Relaxed structures: amorphous SiO2/HfO2 with an oxide layer of 50% Ho and 50% In

Each slab has the added oxide between SiO2 below and HfO2 above. Learned potentials melted, quenched and relaxed it. DFT then relaxed only its middle, for up to 12 steps.

A slab (Hf24Ho4In4O108Si24), relaxed in r2SCAN:
164
Lattice="10.5 0 0 0 10.5 0 0 0 29" pbc="T T F"
O 10.183 8.895 5.071
O 0.717 1.18 5.295
O 9.416 6.224 5.343
O 10.373 3.712 5.42
O 7.665 4.291 5.692
O 4.187 0.811 5.789
O 5.076 3.48 5.834
Si 9.2 7.764 5.837
Si 0.645 10.102 5.766
O 7.568 8.087 5.891
O 2.205 9.547 5.922
O 2.51 2.918 5.971
Si 9.216 4.729 5.996
Si 0.905 2.618 6.097
O 4.89 8.663 6.244
Si 3.995 2.358 6.363
Si 6.223 4.49 6.44
O 5.842 6.102 6.402
Si 3.746 9.859 6.463
Si 6.169 7.696 6.7
O 10.27 10.38 7.1
O 9.73 7.758 7.372
O 9.373 4.705 7.626
O 0.59 2.769 7.717
O 4.166 2.169 7.983
O 6.368 3.982 7.968
Si 9.988 9.17 8.114
O 3.679 10.112 8.083
O 6.127 0.39 8.265
O 6.428 7.874 8.323
Si 10.389 3.931 8.639
Si 4.596 0.791 8.746
O 0.977 9.071 8.734
O 8.571 9.499 8.791
O 2.569 7.104 9.198
O 0.994 4.861 9.302
Si 7.252 10.255 9.322
Si 6.421 4.606 9.48
O 9.658 3.114 9.838
O 7.093 6.064 9.83
Si 6.34 7.569 9.923
Si 1.702 8.305 9.935
O 7.9 1.044 10.06
O 4.934 4.62 10.119
Si 1.719 6.016 10.105
O 4.449 0.961 10.3
O 7.224 3.593 10.441
O 6.661 9.138 10.379
Si 8.377 2.481 10.562
O 4.903 7.178 10.569
O 0.718 7.184 10.692
Si 4.36 5.742 11.133
O 2.403 9.204 11.063
O 2.762 5.476 11.206
Si 4.359 1.311 11.876
O 8.455 2.268 12.192
O 3.275 2.425 12.21
O 7.339 7.334 12.215
O 0.354 1.089 12.324
O 5.846 1.776 12.299
Si 3.01 9.211 12.585
O 4.11 10.394 12.627
O 4.89 5.596 12.684
In 7.516 5.465 13.011
O 3.604 7.77 12.98
Si 7.069 2.337 13.145
O 9.439 4.786 13.221
Hf 9.437 0.464 13.444
In 1.698 2.161 13.431
Si 7.519 8.249 13.558
O 9.011 8.988 13.698
O 6.761 3.76 13.787
Si 4.071 6.481 13.845
O 1.962 9.581 13.755
O 6.379 9.235 14.004
O 7.599 1.208 14.175
O 2.827 5.673 14.467
Si 9.963 4.453 14.694
O 7.745 6.981 14.697
O 0.737 3.427 14.823
O 0.013 0.731 15.033
O 5.054 6.855 15.045
O 2.79 1.546 15.162
O 10.357 5.871 15.438
O 8.878 3.588 15.601
Hf 2.286 10.179 15.625
Ho 6.178 0.141 15.657
In 1.773 6.408 16.05
Ho 9.417 7.794 15.989
O 5.427 2.313 16.214
O 1.127 8.492 16.206
O 4.113 9.527 16.182
Hf 6.412 7.032 16.456
O 7.484 8.913 16.547
Hf 10.054 1.974 16.61
O 7.899 1.267 16.742
Ho 3.318 3.083 16.693
Hf 7.101 3.216 16.801
O 6.17 5.069 16.962
O 10.098 0.024 17.506
O 1.342 2.284 17.471
O 2.642 5.18 17.477
O 8.261 6.558 17.498
O 2.328 10.365 17.81
O 9.015 3.113 18.037
O 0.45 6.958 18.051
O 5.338 7.521 18.123
O 5.818 10.481 18.08
Hf 4.148 9.232 18.236
In 8.097 10.141 18.193
Hf 0.752 9.06 18.412
O 3.75 2.338 18.745
O 6.4 3.162 18.788
O 2.613 8.009 18.928
Ho 5.848 5.375 19.12
O 9.267 8.54 19.119
Hf 9.301 6.529 19.23
Hf 1.946 1.44 19.315
Hf 2.203 6.066 19.266
Hf 5.527 1.46 19.421
O 7.652 0.936 19.816
O 4.014 0.012 19.917
O 0.378 2.546 19.912
Hf 8.987 2.776 19.938
O 7.874 5.108 19.948
O 3.899 5.247 19.944
O 0.427 5.374 19.962
O 0.819 10.329 19.963
O 2.28 1.357 21.571
O 5.779 1.354 21.572
O 9.285 1.359 21.573
O 2.278 6.606 21.57
O 5.782 6.603 21.568
O 9.29 6.609 21.571
O 2.276 4.079 21.768
O 5.778 4.076 21.765
O 9.28 4.079 21.765
O 2.281 9.329 21.771
O 5.779 9.327 21.765
O 9.282 9.329 21.77
Hf 4.027 5.191 22.05
Hf 0.528 5.196 22.054
Hf 7.528 5.191 22.052
Hf 0.531 10.444 22.058
Hf 4.029 10.443 22.056
Hf 7.529 10.441 22.057
Hf 2.276 2.606 23.157
Hf 5.776 2.605 23.156
Hf 9.279 2.608 23.157
Hf 2.28 7.855 23.157
Hf 5.779 7.853 23.154
Hf 9.282 7.857 23.159
O 0.529 1.315 23.53
O 4.027 1.31 23.53
O 7.525 1.31 23.528
O 0.529 6.563 23.53
O 4.031 6.558 23.523
O 7.53 6.56 23.523
O 0.525 3.757 23.583
O 4.028 3.751 23.578
O 7.527 3.752 23.579
O 0.531 9.005 23.587
O 4.031 9 23.581
O 7.528 9.001 23.582

A slab (Hf24Ho4In4O108Si24), relaxed in r2SCAN:
164
Lattice="10.5 0 0 0 10.5 0 0 0 29" pbc="T T F"
O 1.71 0.561 5.206
O 2.025 3.406 5.334
O 8.828 3.955 5.645
O 2.77 6.049 5.596
O 9.518 6.581 5.586
O 4.935 7.755 5.709
O 2.35 8.626 5.714
O 10.242 9.147 5.68
Si 1.447 2 5.927
O 10.325 1.927 6.05
Si 1.227 9.735 6.049
O 7.623 1.511 6.155
Si 3.375 7.465 6.164
Si 2.111 4.739 6.31
O 7.717 8.217 6.261
Si 8.882 2.516 6.422
Si 9.522 5.212 6.428
Si 9.323 7.994 6.368
Si 6.15 8.318 6.68
O 0.576 4.932 6.808
O 5.924 9.937 6.773
Si 6.875 0.625 7.321
O 2.175 1.933 7.384
O 3.033 4.495 7.605
O 1.116 10.161 7.639
O 8.635 5.38 7.796
O 3.365 7.484 7.79
O 9.944 7.774 7.874
O 8.842 2.826 8.02
O 5.944 7.46 8.06
O 8.086 10.448 8.166
O 5.98 1.523 8.313
Si 1.67 0.915 8.537
Si 8.258 4.146 8.771
Si 4.543 7.228 8.879
O 0.022 1.324 9.036
O 6.67 3.954 8.995
Si 3.399 4.522 9.175
Si 9.168 0.195 9.34
O 4.436 5.733 9.437
Si 5.746 2.682 9.497
O 4.177 3.14 9.451
Si 10.03 7.762 9.456
O 9.77 9.326 9.874
O 2.325 0.761 9.979
O 8.828 6.857 9.98
O 0.919 7.172 9.992
O 4.394 8.33 10.04
O 9.268 3.85 10.101
O 2.048 4.761 10.066
Si 9.907 2.384 10.364
O 8.728 1.235 10.518
O 6.878 8.441 10.643
O 6.138 2.354 10.988
Si 1.556 6.039 10.989
Si 7.803 7.225 11.171
Si 5.397 8.766 11.258
O 0.661 2.291 11.354
Si 1.656 0.926 11.542
O 7.134 5.879 11.708
O 2.822 6.625 11.739
O 5.258 10.283 11.67
O 0.682 10.232 11.952
O 0.469 5.704 12.16
O 8.678 7.801 12.439
O 5.209 7.868 12.588
O 2.776 1.099 12.664
Ho 6.036 1.293 12.783
Ho 9.848 9.366 13.314
O 8.069 0.46 13.396
Hf 3.646 7.098 13.453
In 7.943 6.078 13.583
Si 0.497 5.99 13.788
O 2.875 8.726 14.23
O 0.251 7.543 14.251
O 9.748 5.127 14.354
O 1.975 5.663 14.386
Hf 2.948 0.25 14.54
O 4.76 0.965 14.683
O 7.24 4.507 14.701
O 4.541 5.94 14.721
Si 8.211 0.872 14.957
O 9.648 1.759 15.116
O 0.642 10.133 15.052
O 7.215 7.228 15.154
O 1.873 1.838 15.369
O 7.187 2.016 15.392
Si 0.521 1.086 15.789
O 8.241 9.978 15.767
Ho 8.897 3.783 15.926
Hf 5.974 5.405 15.945
In 2.717 4.726 16.159
Ho 1.465 8.203 16.158
O 4.63 3.845 16.325
In 5.375 1.867 16.546
Hf 6.927 8.609 16.557
O 2.889 9.84 16.553
O 0.574 4.422 16.819
O 2.822 6.673 17.022
O 5.666 10.143 17.232
O 0.154 1.038 17.338
O 7.303 4.456 17.331
O 5.981 6.911 17.291
O 10.426 8.149 17.844
O 3.68 1.56 17.929
O 7.01 1.846 18.135
Hf 3.721 9.928 18.357
O 2.83 4.521 18.501
O 7.606 8.783 18.453
O 9.393 3.284 18.811
Hf 0.655 4.486 18.758
O 2.34 8.485 18.933
Hf 6.798 0.125 19.037
Hf 3.382 6.686 18.984
O 4.75 8.317 19.029
Hf 7.289 3.742 19.136
Hf 10.348 1.461 19.223
In 6.63 7.068 19.289
Hf 3.544 2.82 19.413
O 5.38 3.348 19.54
O 1.367 2.81 19.553
Hf 0.524 8.379 19.585
O 8.181 5.579 19.746
O 1.323 6.215 19.712
O 1.203 0.015 19.774
O 4.983 0.405 19.818
O 8.666 0.444 19.803
O 5.005 5.834 19.829
O 3.254 1.832 21.413
O 6.754 1.84 21.418
O 10.248 1.836 21.407
O 3.263 7.081 21.408
O 6.769 7.088 21.412
O 10.253 7.082 21.403
O 3.259 4.553 21.608
O 6.758 4.56 21.615
O 10.258 4.554 21.604
O 3.261 9.805 21.6
O 6.759 9.809 21.607
O 10.255 9.809 21.597
Hf 1.507 0.421 21.886
Hf 5.009 0.424 21.898
Hf 8.507 0.428 21.892
Hf 1.508 5.667 21.89
Hf 5.009 5.672 21.897
Hf 8.511 5.675 21.894
Hf 3.255 3.083 23
Hf 6.756 3.09 23.004
Hf 10.254 3.084 22.996
Hf 3.26 8.335 22.991
Hf 6.764 8.337 22.997
Hf 10.259 8.336 22.986
O 1.499 1.787 23.361
O 5.002 1.79 23.374
O 8.507 1.794 23.37
O 1.506 4.23 23.424
O 5.003 4.233 23.428
O 8.508 4.238 23.425
O 1.508 7.039 23.356
O 5.014 7.04 23.367
O 8.519 7.044 23.369
O 1.51 9.481 23.411
O 5.009 9.481 23.421
O 8.512 9.487 23.418

A slab (Hf24Ho4In4O108Si24), relaxed in r2SCAN:
164
Lattice="10.5 0 0 0 10.5 0 0 0 29" pbc="T T F"
O 8.546 9.016 5.043
O 9.991 1.163 5.24
O 8.214 6.169 5.273
O 1.482 3.083 5.668
O 9.409 3.753 5.686
Si 7.879 7.685 5.806
Si 9.007 10.452 5.795
O 6.736 4.058 5.869
O 7.59 0.715 6.011
Si 10.462 2.546 6.029
O 2.165 5.665 5.952
O 6.249 7.796 5.962
Si 8.198 4.75 6.115
O 4.088 3.887 6.289
O 3.49 7.952 6.255
Si 2.477 4.132 6.436
O 5.176 10.099 6.478
Si 4.969 8.501 6.7
Si 2.273 7.023 6.85
Si 5.566 3.624 6.917
O 0.841 7.789 6.899
Si 6.334 0.602 7.03
O 9.816 9.944 7.12
O 5.664 2.043 7.23
O 8.616 7.689 7.244
O 10.492 2.224 7.612
Si 10.016 8.405 7.62
O 8.33 4.993 7.732
O 2.137 4.033 8.021
O 5.89 4.426 8.316
O 4.992 8.235 8.289
O 6.987 0.029 8.395
O 2.608 6.528 8.375
Si 7.31 4.896 8.996
O 1.086 0.381 9.063
Si 0.024 1.611 9.08
Si 3.649 7.639 9.099
O 0.06 8.435 9.164
O 2.727 8.928 9.403
Si 2.173 3.425 9.533
O 9.092 1.089 9.595
Si 7.822 0.107 9.785
O 3.228 2.277 9.833
O 6.831 6.289 9.785
Si 1.207 9.428 9.758
O 0.675 2.82 9.937
O 7.915 3.972 10.138
O 8.318 9.098 10.187
O 4.298 7.041 10.452
O 2.401 4.627 10.65
Si 5.823 6.847 10.924
O 6.882 0.618 10.974
O 1.26 9.718 11.325
Ho 2.954 0.967 11.502
O 6.47 8.16 11.62
Si 8.117 8.271 11.573
In 7.957 4.701 11.999
O 8.611 6.701 11.972
Si 2.364 4.334 12.234
O 5.75 5.775 12.191
Si 6.391 1.194 12.41
O 4.825 1.393 12.363
O 1.977 2.797 12.549
O 9.767 1.31 12.75
O 7.323 2.58 12.657
O 8.955 8.982 12.743
O 1.404 5.441 12.951
O 3.785 4.434 13.078
Ho 0.354 10.047 13.285
Si 8.839 2.399 13.405
O 9.328 3.967 13.364
Si 4.639 5.75 13.475
O 2.308 0.309 13.576
O 3.47 6.923 13.613
O 6.861 0.249 13.65
Si 1.911 6.557 14.034
In 9.316 7.248 14.037
O 0.848 7.793 13.986
In 2.425 2.123 14.467
O 5.511 5.729 14.793
O 8.583 2.151 14.987
O 8.058 8.48 15.207
O 8.502 5.821 15.279
Hf 7.787 0.019 15.363
O 9.89 10.496 15.422
O 1.798 5.87 15.508
O 3.912 1.952 15.73
O 0.808 2.252 15.777
In 6.726 7.022 15.752
Ho 9.553 3.982 15.91
O 6.555 1.464 16.227
O 6.032 9.363 16.384
Si 10.487 1.061 16.52
Hf 4.796 0.515 16.565
O 9.488 1.97 17.498
Hf 1.946 5.655 17.483
O 0.602 0.028 17.641
O 8.102 4.022 17.603
O 3.336 4.309 17.737
O 0.33 4.539 17.708
O 5.815 6.891 17.727
O 3.294 10.258 17.78
O 8.123 10.46 17.802
O 3.058 7.421 17.86
Hf 7.295 2.092 17.988
O 8.188 7.276 18.058
O 0.579 7.177 18.265
Hf 6.94 8.893 18.27
Hf 1.694 8.927 18.363
O 5.608 0.862 18.468
Hf 6.98 5.403 18.602
O 5.953 3.51 18.669
Hf 9.693 0.395 19.445
Ho 9.875 3.548 19.389
Hf 4.133 3.89 19.465
Hf 4.285 7.177 19.465
Hf 9.531 7.443 19.546
Hf 4.132 0.185 19.584
O 5.411 8.916 19.55
O 0.235 9.14 19.773
O 0.41 1.801 19.857
O 8.194 1.934 19.869
O 3.379 2.033 19.94
O 5.475 5.594 19.921
O 8.488 5.549 19.962
O 2.879 5.592 19.962
O 2.902 8.97 20.009
O 8.194 9 19.982
O 4.164 0.262 21.643
O 4.162 3.765 21.645
O 4.164 7.264 21.643
O 9.416 0.264 21.652
O 9.413 3.767 21.652
O 9.415 7.263 21.651
O 1.636 0.269 21.843
O 6.888 0.271 21.843
O 1.634 3.768 21.84
O 6.887 3.77 21.843
O 1.637 7.268 21.842
O 6.889 7.27 21.845
Hf 2.75 2.019 22.128
Hf 8.002 2.019 22.135
Hf 2.751 5.518 22.128
Hf 8.003 5.519 22.137
Hf 2.752 9.018 22.128
Hf 8.004 9.019 22.136
Hf 0.168 0.268 23.235
Hf 5.415 0.267 23.229
Hf 0.168 3.768 23.234
Hf 5.415 3.768 23.229
Hf 0.167 7.267 23.234
Hf 5.415 7.268 23.23
O 4.12 2.017 23.599
O 9.372 2.02 23.608
O 4.122 5.52 23.6
O 9.373 5.52 23.61
O 4.122 9.016 23.601
O 9.374 9.015 23.609
O 1.313 2.019 23.656
O 6.561 2.019 23.656
O 1.315 5.517 23.655
O 6.562 5.518 23.657
O 1.314 9.019 23.655
O 6.562 9.021 23.656

A slab (Hf24Ho4In4O108Si24), relaxed in r2SCAN:
164
Lattice="10.5 0 0 0 10.5 0 0 0 29" pbc="T T F"
O 1.194 2.421 5.154
O 9.444 0.815 5.513
O 1.853 4.984 5.536
O 3.773 2.955 5.579
O 1.628 7.661 5.631
O 5.391 8.342 5.787
O 7.312 9.922 5.812
O 5.031 0.62 5.927
Si 2.246 3.444 5.871
O 3.962 6.274 5.857
O 1.341 10.381 5.932
Si 0.433 1.247 5.975
O 9.752 8.802 6.102
Si 2.404 6.354 6.226
O 6.418 5.698 6.358
Si 0.856 8.887 6.37
Si 5.823 9.786 6.401
Si 8.786 10.09 6.365
Si 4.861 2.137 6.486
O 6.269 3.005 6.498
Si 5.295 6.881 6.501
Si 6.443 4.4 7.35
O 0.125 1.775 7.479
O 2.088 3.343 7.47
O 2.34 6.485 7.855
O 4.353 1.982 8.037
O 1.108 8.76 7.967
O 5.719 9.681 8.03
O 8.699 10.322 7.98
O 5.27 7.155 8.103
O 5.158 4.375 8.346
O 7.704 4.504 8.382
Si 0.986 2.712 8.459
Si 1.553 7.498 8.869
Si 5.941 8.342 8.958
O 0.121 3.906 9.106
Si 4.429 3.17 9.155
O 7.551 8.208 9.186
Si 8.467 9.564 9.412
O 1.755 1.791 9.526
O 0.379 6.596 9.477
O 3.222 3.995 9.932
Si 7.63 4.727 10.023
Si 0.027 5.161 10.114
O 2.48 8.014 10.085
O 4.999 8.677 10.222
O 5.167 2.415 10.383
O 9.778 9.285 10.353
O 7.497 10.465 10.357
O 6.421 5.707 10.454
O 9.015 5.338 10.583
O 7.53 3.284 10.786
Si 3.533 8.936 10.886
O 3.003 10.483 10.948
Si 1.907 1.178 11.005
O 1.046 4.743 11.306
Si 2.487 4.027 11.388
O 0.423 0.846 11.499
Si 6.276 2.628 11.559
Si 10.246 9.892 11.843
O 2.444 2.449 11.95
In 5.195 5.5 12.02
Si 7.317 10.364 11.962
O 6.598 1.251 12.334
O 3.828 8.42 12.391
O 3.314 4.791 12.527
O 6.422 9.152 12.528
O 8.799 10.172 12.632
O 5.632 3.594 12.681
O 0.84 9.134 12.692
Si 5.193 8.411 13.303
O 5.556 6.82 13.519
Ho 3.703 2.913 14.16
O 8.47 2.796 14.343
O 4.93 9.043 14.715
In 1.361 9.673 14.737
O 5.581 2.198 14.827
O 2.965 0.894 15.016
O 9.998 8.296 14.97
O 10.39 0.598 15.207
Si 7.119 2.647 15.197
In 8.695 9.779 15.29
In 10.209 2.621 15.538
O 0.986 4.272 15.489
O 3.804 4.519 15.583
Ho 5.642 6.191 15.723
Ho 0.279 6.45 15.69
O 2.015 7.937 15.744
Ho 4.996 0.263 15.881
O 7.394 1.026 15.89
O 6.962 4.188 15.883
O 7.235 7.899 15.878
Hf 2.617 4.266 17.149
O 4.122 6.687 17.231
O 9.2 6.13 17.33
O 3.768 2.405 17.377
O 9.027 2.719 17.42
O 1.216 2.596 17.533
O 8.873 9.712 17.51
O 3.706 9.807 17.469
O 1.433 6.105 17.576
O 1.184 9.756 17.645
O 6.32 9.841 17.636
O 6.576 6.117 17.731
Hf 2.522 7.999 17.727
O 6.49 2.627 17.841
Hf 7.703 7.94 17.811
Hf 7.685 4.372 17.923
Hf 2.419 0.928 17.974
Hf 7.694 0.943 18.038
O 3.882 4.52 18.829
Hf 4.959 2.727 19.122
Hf 10.373 2.752 19.134
Hf 10.432 6.121 19.094
Hf 5.016 6.253 19.102
Hf 10.296 9.64 19.11
O 9.21 7.878 19.241
Hf 5.005 9.691 19.184
O 9.128 4.443 19.334
O 3.86 0.946 19.433
O 9.208 0.957 19.353
O 3.869 7.97 19.371
O 1.198 7.908 19.484
O 6.417 7.974 19.509
O 6.409 0.887 19.643
O 1.188 0.982 19.598
O 1.132 4.393 19.586
O 6.349 4.445 19.589
O 0.003 2.689 21.244
O 5.253 2.688 21.245
O 0.002 6.191 21.243
O 5.252 6.191 21.244
O 0.002 9.691 21.242
O 5.252 9.688 21.243
O 2.531 2.682 21.44
O 7.78 2.683 21.441
O 2.53 6.181 21.439
O 7.781 6.181 21.442
O 2.53 9.682 21.44
O 7.78 9.682 21.439
Hf 1.417 0.932 21.729
Hf 6.667 0.931 21.727
Hf 1.418 4.432 21.728
Hf 6.668 4.434 21.729
Hf 1.418 7.932 21.726
Hf 6.668 7.932 21.728
Hf 4.003 2.681 22.83
Hf 9.254 2.683 22.83
Hf 4.003 6.181 22.829
Hf 9.254 6.182 22.828
Hf 4.004 9.681 22.828
Hf 9.254 9.682 22.828
O 0.049 0.937 23.202
O 5.299 0.934 23.2
O 0.049 4.437 23.198
O 5.298 4.436 23.201
O 0.049 7.937 23.199
O 5.299 7.937 23.201
O 2.858 0.931 23.254
O 8.108 0.932 23.253
O 2.857 4.431 23.254
O 8.108 4.432 23.257
O 2.858 7.931 23.252
O 8.109 7.932 23.253

A slab (Hf24Ho4In4O108Si24), relaxed in r2SCAN:
164
Lattice="10.5 0 0 0 10.5 0 0 0 29" pbc="T T F"
O 4.05 3.231 5.183
O 6.595 4.036 5.256
O 1.349 4.02 5.436
O 7.47 6.649 5.446
O 6.12 1.372 5.593
O 5.039 7.69 5.601
O 3.249 5.728 5.666
Si 5.555 2.891 5.768
O 6.96 9.418 5.803
Si 2.902 4.169 5.916
O 9.084 4.483 5.854
Si 7.578 5.099 6.02
Si 6.583 7.89 6.082
O 8.576 0.774 6.274
Si 0.034 3.964 6.42
Si 3.808 7.034 6.43
Si 7.029 0.372 6.529
O 2.605 8.134 6.54
O 0.008 2.388 6.808
O 0.534 10.145 6.772
Si 9.966 0.881 7.084
O 5.448 2.96 7.374
Si 1.488 8.949 7.426
O 2.979 3.756 7.507
O 0.316 5.029 7.611
O 6.995 5.216 7.555
O 6.71 7.757 7.707
O 4.504 6.445 7.804
O 0.514 7.755 7.981
O 6.599 0.377 8.153
Si 4.164 3.02 8.331
Si 6.077 6.374 8.274
O 2.411 9.719 8.511
O 9.461 0.794 8.614
Si 0.559 6.25 8.622
O 3.743 1.508 8.739
Si 7.858 0.681 9.203
Si 2.61 0.556 9.404
O 1.289 1.477 9.552
O 1.908 6.237 9.596
O 4.975 3.633 9.698
O 9.793 6.067 9.669
O 6.195 6.4 9.831
O 7.307 2.04 9.853
O 10.398 3.603 10.174
O 7.759 9.948 10.223
O 7.788 4.388 10.372
Si 6.536 3.308 10.473
Si 9.34 4.784 10.577
Si 0.577 2.27 10.789
O 2.965 10.466 10.869
Si 2.474 6.548 11.101
O 4.078 6.263 11.237
Si 5.697 6.797 11.3
O 9.804 1.449 11.429
O 2.318 8.041 11.631
O 6.138 8.331 11.592
Si 7.008 9.727 11.657
O 0.48 9.726 11.828
O 1.774 2.532 11.883
O 5.96 0.362 12.046
O 5.989 3.163 11.967
Si 2.087 9.6 11.953
O 1.817 5.447 12.146
O 9.621 5.094 12.165
Ho 4.032 3.888 12.319
O 6.313 5.819 12.338
Si 9.784 0.153 12.424
O 8.38 9.847 12.614
Si 0.45 5.284 13.134
O 2.612 10.202 13.369
In 4.637 0.307 13.568
O 10.277 0.721 13.862
In 1.644 1.849 13.913
O 3.774 2.186 14.089
O 0.613 3.922 14.05
O 4.609 4.74 14.099
O 0.25 6.547 14.062
Ho 6.92 5.249 14.225
O 7.449 7.277 14.546
O 5.629 9.375 14.583
Si 6.698 8.475 15.334
Ho 9.619 7.319 15.681
In 9.923 3.559 15.829
In 4.432 3.754 15.842
O 8.708 5.242 15.835
O 1.079 1.985 15.938
O 8.067 9.267 15.898
Ho 9.763 0.278 15.975
O 0.603 8.965 16.096
O 8.466 2.085 16.185
O 6.035 5.139 16.178
O 6.101 7.911 16.772
O 5.452 2.876 17.407
O 3.069 3.845 17.558
Hf 7.242 5.55 17.634
O 0.453 6.857 17.593
O 0.455 3.888 17.69
Hf 1.707 8.955 17.748
O 3.063 0.183 17.761
O 5.989 0.214 17.796
O 0.585 0.319 17.8
O 2.994 7.209 17.838
O 8.392 7.266 17.79
O 8.525 0.188 17.941
Hf 1.797 1.949 17.957
Hf 7.218 1.894 17.983
O 8.073 3.796 18.091
Hf 7.215 9.073 18.063
Hf 1.799 5.471 18.233
O 5.608 5.534 18.914
Hf 4.517 0.185 19.236
Hf 4.597 3.584 19.218
Hf 4.374 7.231 19.332
Hf 9.755 7.154 19.344
O 0.453 8.875 19.334
Hf 9.86 0.233 19.424
Hf 9.674 3.766 19.385
O 5.678 8.774 19.368
O 0.473 2.075 19.502
O 3.189 2.037 19.605
O 5.761 1.993 19.655
O 0.48 5.447 19.733
O 8.464 1.94 19.765
O 3.181 5.411 19.78
O 8.43 5.547 19.783
O 8.446 8.945 19.8
O 3.195 8.989 19.777
O 4.329 0.221 21.447
O 9.578 0.222 21.441
O 4.326 3.717 21.448
O 9.576 3.719 21.443
O 4.324 7.215 21.442
O 9.573 7.217 21.436
O 1.799 0.22 21.641
O 7.046 0.216 21.638
O 1.796 3.718 21.642
O 7.045 3.716 21.64
O 1.793 7.218 21.631
O 7.044 7.217 21.63
Hf 2.913 1.97 21.932
Hf 8.162 1.967 21.925
Hf 2.91 5.47 21.925
Hf 8.16 5.467 21.919
Hf 2.91 8.967 21.923
Hf 8.16 8.967 21.918
Hf 0.323 0.217 23.028
Hf 5.574 0.214 23.032
Hf 0.321 3.718 23.031
Hf 5.574 3.716 23.033
Hf 0.321 7.217 23.023
Hf 5.573 7.215 23.026
O 4.276 1.97 23.412
O 9.524 1.97 23.403
O 1.466 5.471 23.449
O 4.274 5.471 23.403
O 6.718 5.468 23.447
O 9.523 5.473 23.399
O 1.468 8.965 23.448
O 4.276 8.966 23.398
O 6.719 8.963 23.448
O 9.525 8.969 23.393
O 1.467 1.968 23.455
O 6.719 1.964 23.452

A slab (Hf24Ho4In4O108Si24), relaxed in r2SCAN:
164
Lattice="10.5 0 0 0 10.5 0 0 0 29" pbc="T T F"
O 5.556 5.339 5.298
O 2.915 6.08 5.324
O 3.831 10.454 5.337
O 4.749 7.971 5.418
O 6.627 9.704 5.441
O 1.243 9.675 5.572
O 7.293 3.114 5.85
Si 4.431 6.442 5.803
O 9.223 9.119 5.84
Si 5.069 9.499 5.877
O 1.045 4.351 5.958
O 0.517 7.113 5.957
Si 2.395 0.167 6.135
O 1.891 1.73 6.19
Si 1.555 5.878 6.214
O 9.864 2.401 6.261
Si 6.113 4.17 6.296
Si 0.204 8.68 6.348
Si 7.862 9.688 6.518
Si 0.844 2.901 6.695
Si 8.362 2.306 6.827
O 4.822 3.277 6.768
O 8.015 0.734 7.006
O 4.457 6.346 7.417
O 5.171 9.845 7.476
O 6.718 4.893 7.635
O 2.683 10.059 7.622
O 7.599 8.615 7.733
O 1.917 5.953 7.795
O 0.293 8.938 7.955
Si 4.509 2.993 8.348
O 8.348 3.036 8.298
O 0.941 3.118 8.308
O 3.85 1.557 8.547
Si 3.371 5.82 8.48
Si 4.021 10.445 8.457
Si 7.117 3.914 8.879
O 3.652 4.265 8.897
O 5.872 2.967 9.224
Si 7.089 8.3 9.246
Si 0.425 8.799 9.547
O 8.236 7.237 9.687
O 5.71 7.537 9.846
Si 1.031 2.996 9.94
O 3.102 6.526 9.924
O 0.6 7.225 9.91
O 6.991 9.728 10.02
O 3.958 10.152 10.032
O 7.616 4.712 10.176
O 2.044 1.739 10.317
O 9.628 9.491 10.264
O 1.581 9.612 10.293
O 1.414 4.551 10.361
Si 1.632 6.134 10.536
O 10.103 2.699 10.662
Si 2.6 0.262 10.815
Si 8.08 6.103 10.828
Si 5.551 7.34 11.51
O 9.487 6.009 11.598
Si 6.678 10.056 11.578
O 6.361 1.081 11.802
Si 9.583 9.805 11.847
O 6.976 6.607 11.904
O 5.615 8.912 12.107
O 1.46 6.399 12.178
Si 10.166 2.402 12.297
O 2.888 0.184 12.385
O 10.094 0.717 12.374
O 4.407 6.729 12.43
O 8.053 9.605 12.425
Si 10.433 6.877 12.599
O 10.313 8.534 12.605
O 1.168 2.818 12.669
O 9.076 3.124 13.225
O 4.101 3.159 13.351
In 5.715 1.904 13.524
In 2.546 1.748 13.678
Ho 2.995 5.156 13.746
O 9.863 6.578 14.049
Ho 4.558 8.517 14.205
O 5.113 0.112 14.487
O 1.109 4.51 14.727
O 2.977 7.066 14.735
Ho 8.618 8.43 14.67
Ho 9.225 4.622 14.814
O 6.583 7.882 14.825
O 6.544 2.307 15.384
O 7.002 4.975 15.588
O 2.197 1.944 15.657
O 3.632 4.437 15.851
O 8.303 10.071 16.028
O 2.451 9.519 16.061
In 6.318 0.365 16.243
O 8.717 7.023 16.308
Hf 5.515 3.773 16.475
Hf 1.744 4.053 16.533
Hf 6.651 6.823 16.609
Hf 2.699 7.638 16.646
O 4.697 7.692 16.717
O 10.005 4.392 16.88
Hf 2.957 0.721 17.102
O 1.382 6.096 17.203
O 4.714 10.169 17.325
O 4.579 2.147 17.49
O 5.443 5.443 17.605
O 10.338 8.593 17.741
O 9.771 1.405 17.802
Hf 9.893 6.452 17.895
O 6.928 8.383 18.016
Hf 8.851 10.123 17.997
O 1.857 2.675 18.067
O 6.801 3.285 18.2
In 8.809 3.333 18.184
O 7.186 0.678 18.389
O 8.101 5.599 18.601
O 1.944 0.132 18.742
O 2.882 8.169 18.677
Hf 5.037 8.664 18.785
Hf 5.651 1.705 19.222
Hf 0.687 1.688 19.326
Hf 6.231 5.169 19.424
Hf 1.083 8.759 19.414
O 10.426 7.06 19.732
O 10.034 3.286 19.818
O 5.175 6.87 19.795
O 10.114 10.316 19.797
O 4.85 10.438 19.841
O 5.038 3.537 19.888
O 0.943 1.686 21.48
O 6.193 1.686 21.478
O 0.944 5.186 21.483
O 6.194 5.188 21.48
O 0.947 8.681 21.485
O 6.195 8.684 21.481
O 3.666 1.694 21.674
O 8.916 1.685 21.672
O 3.665 5.197 21.676
O 8.917 5.189 21.676
O 3.666 8.692 21.676
O 8.918 8.686 21.676
Hf 4.781 3.445 21.962
Hf 10.031 3.438 21.963
Hf 4.784 6.943 21.965
Hf 10.036 6.938 21.968
Hf 4.782 10.442 21.962
Hf 10.032 10.437 21.963
Hf 2.196 1.692 23.064
Hf 7.444 1.685 23.063
Hf 2.196 5.193 23.068
Hf 7.447 5.187 23.065
Hf 2.199 8.69 23.069
Hf 7.447 8.686 23.065
O 0.9 3.443 23.438
O 6.15 3.441 23.436
O 0.905 6.937 23.444
O 6.154 6.938 23.439
O 0.901 10.442 23.438
O 6.149 10.44 23.437
O 3.342 3.444 23.488
O 8.591 3.435 23.486
O 3.348 6.945 23.495
O 8.596 6.938 23.493
O 3.342 10.444 23.487
O 8.591 10.436 23.487
